Relaxed structures from a DFT study of interstitial H in HfSiO4 (I41/amd)

They can include metastable forms, forms that only their symmetry keeps from distorting, and reference structures, such as a clean host or a free molecule. Many lattices were held, and may come from another functional. Learned potentials proposed many of the starting structures, and made any amorphous part.

A supercell with the defect (1 H, 30 Hf, 120 O and 30 Si atoms, net moment 1 μB), relaxed in HSE06:
181
Lattice="9.8718 3.2906 8.9562 3.2906 -9.8718 -8.9562 -3.2906 9.8718 -8.9562" pbc="T T T"
O 0.003 0.431 -16.757
Si 0.003 1.646 -15.677
O 1.217 -1.651 -15.265
O 1.219 1.645 -14.599
Hf 3.295 1.644 -14.182
O 3.293 -0.43 -13.77
O 0.004 3.725 -13.112
Si 3.293 -1.642 -12.687
Hf 0.006 1.64 -12.698
O 2.079 -4.934 -12.272
O 2.087 1.643 -12.286
O 4.511 1.646 -12.274
O 2.08 -1.645 -11.606
O 4.507 -1.641 -11.606
Si 3.294 -4.935 -11.192
Si 3.293 1.646 -11.198
Hf 0.009 4.95 -11.212
O 0.021 0.432 -10.789
O 6.587 0.431 -10.783
O 0.011 2.839 -10.841
O 6.584 2.859 -10.784
O 3.293 -6.15 -10.114
O 3.294 -3.721 -10.112
O 3.29 0.433 -10.114
O 3.289 2.86 -10.116
Hf 3.294 -8.227 -9.7
Hf 3.292 -1.643 -9.702
Si 6.583 1.646 -9.703
Si 0.002 1.652 -9.706
Hf 3.292 4.936 -9.702
O 1.217 -1.647 -9.289
O 5.369 -1.643 -9.291
O 1.213 4.933 -9.297
O 5.368 4.934 -9.291
O -1.225 5.078 -9.291
H -0.624 3.29 -8.957
O 5.37 -4.937 -8.622
O 1.212 1.648 -8.615
O 5.368 1.645 -8.624
O 7.796 1.649 -8.621
O -1.211 8.222 -8.626
Hf 3.292 -4.934 -8.212
Si 6.581 -1.645 -8.21
Hf 3.292 1.646 -8.211
Si 0.002 4.929 -8.207
Si 6.583 4.935 -8.21
O 3.293 -7.011 -7.799
O 3.295 -2.857 -7.799
O 3.292 -0.43 -7.797
O 3.29 3.722 -7.796
O 3.292 6.148 -7.798
O 6.583 -2.859 -7.131
O 6.585 -0.431 -7.13
O 0.011 3.741 -7.072
O 6.583 3.721 -7.129
O 0.021 6.148 -7.123
O 6.584 6.149 -7.13
Hf 6.583 -4.936 -6.718
Si 3.294 -1.644 -6.717
Hf 0.009 1.63 -6.7
Hf 6.585 1.646 -6.718
Si 3.294 4.937 -6.715
Hf 0.004 8.221 -6.719
O 2.079 -4.93 -6.31
O 4.508 -4.931 -6.31
O 2.081 1.645 -6.301
O 4.508 1.646 -6.306
O 8.66 1.648 -6.306
O 2.081 8.228 -6.306
O 4.508 8.224 -6.305
O 8.661 -1.659 -5.64
O 2.083 -1.649 -5.633
O 4.509 -1.643 -5.638
O 2.087 4.939 -5.627
O 4.511 4.937 -5.637
O 8.66 4.934 -5.641
Si 3.294 -4.933 -5.232
Hf 6.586 -1.645 -5.225
Si 3.297 1.647 -5.223
Si 9.875 1.641 -5.227
Hf 0.006 4.941 -5.215
Hf 6.585 4.934 -5.224
Si 3.294 8.227 -5.225
O 6.587 -6.149 -4.816
O 6.585 -3.722 -4.815
O 0.006 0.43 -4.81
O 6.589 0.431 -4.813
O 0.004 2.856 -4.801
O 6.58 2.858 -4.813
O 0.004 7.017 -4.81
O 6.588 7.01 -4.814
O 3.296 -3.721 -4.146
O 9.878 -3.722 -4.142
O 3.295 0.433 -4.143
O 9.871 0.43 -4.144
O 3.297 2.861 -4.142
O 9.878 2.855 -4.147
O 3.293 7.015 -4.142
O 3.297 9.441 -4.143
Si 6.587 -4.936 -3.734
Hf 3.297 -1.64 -3.733
Hf 9.876 -1.644 -3.732
Si 0.004 1.643 -3.724
Si 6.585 1.645 -3.732
Hf 3.296 4.938 -3.731
Si 6.586 8.222 -3.732
O 1.218 -1.647 -3.318
O 5.374 -1.642 -3.324
O 7.8 -1.646 -3.321
O 1.219 4.938 -3.314
O 5.371 4.948 -3.317
O 7.798 4.923 -3.324
O 5.371 -4.934 -2.656
O 7.798 -4.936 -2.651
O 5.371 1.639 -2.652
O 7.801 8.223 -2.652
O 1.218 1.642 -2.646
O 7.798 1.649 -2.649
O 5.372 8.221 -2.65
Hf 9.875 -4.936 -2.238
Si 6.586 -1.646 -2.241
Hf 3.295 1.646 -2.237
Hf 9.875 1.65 -2.238
Si 6.587 4.934 -2.239
Hf 3.291 8.227 -2.241
O 9.874 -2.859 -1.827
O 3.31 -2.849 -1.842
O 3.292 -0.428 -1.827
O 9.873 -0.43 -1.827
O 3.296 3.723 -1.827
O 3.293 6.152 -1.826
O 6.583 -2.86 -1.16
O 6.586 -0.433 -1.159
O 6.562 3.718 -1.162
O 6.616 6.147 -1.153
O 6.57 10.307 -1.16
Si 3.295 -1.645 -0.749
Si 9.874 -1.645 -0.747
Hf 6.584 1.644 -0.747
Si 3.292 4.937 -0.747
Hf 6.573 8.237 -0.749
O 11.087 -4.936 -0.334
O 2.08 1.648 -0.333
O 4.507 1.642 -0.336
O 8.66 1.648 -0.33
O 4.506 8.222 -0.334
O 4.508 -1.645 0.332
O 8.66 -1.648 0.334
O 11.088 -1.646 0.333
O 8.647 4.792 0.334
O 4.506 4.942 0.334
Hf 6.584 -1.647 0.746
Si 3.294 1.644 0.747
Si 9.875 1.644 0.749
Hf 6.574 4.924 0.748
Hf 6.583 11.517 0.745
O 6.585 0.428 1.158
O 6.571 2.854 1.16
O 6.616 7.013 1.152
O 6.562 9.442 1.161
O 3.295 0.43 1.826
O 9.873 0.427 1.827
O 9.89 2.848 1.843
O 3.298 2.86 1.826
Hf 9.874 -1.648 2.237
Si 6.583 1.64 2.24
Si 6.587 8.226 2.239
O 5.373 4.94 2.649
O 7.801 4.938 2.651
O 5.371 1.64 3.323
O 7.799 1.645 3.318
O 7.797 8.238 3.323
Hf 9.877 1.639 3.733
Si 6.587 4.938 3.732
O 9.875 -0.435 4.145
O 6.585 3.723 4.811
Hf 6.585 1.646 5.224
O 8.661 1.649 5.633
O 8.661 4.931 6.31
Si 9.873 1.649 6.716
O 9.876 2.86 7.798
